Relaxed structures: CuSn with Al on 1 of 10 Sn sites

The cell and atoms relaxed within their starting symmetry. The learned potential PET-MAD chose the sites of any additives.

The crystal (AlCu10Sn9), relaxed in r2SCAN:
{"group": "C2", "cell": {"a": 15.85, "b": 7.105, "c": 6.46, "beta": 90.33}, "sites": [["Al", "2b", 0, 0.1845, 0.5], ["Cu", "4c", 0.0482, 0.3464, 0.1581], ["Cu", "4c", 0.0487, 0.8614, 0.6487], ["Cu", "4c", 0.1468, 0.3471, 0.4535], ["Cu", "4c", 0.1499, 0.8464, 0.9486], ["Cu", "4c", 0.2495, 0.3487, 0.751], ["Sn", "2a", 0, 0.0198, 0], ["Sn", "4c", 0.098, 0.5155, 0.7981], ["Sn", "4c", 0.0992, 0.6835, 0.3024], ["Sn", "4c", 0.1986, 0.1824, 0.1022], ["Sn", "4c", 0.1992, 0.0165, 0.5976]]}
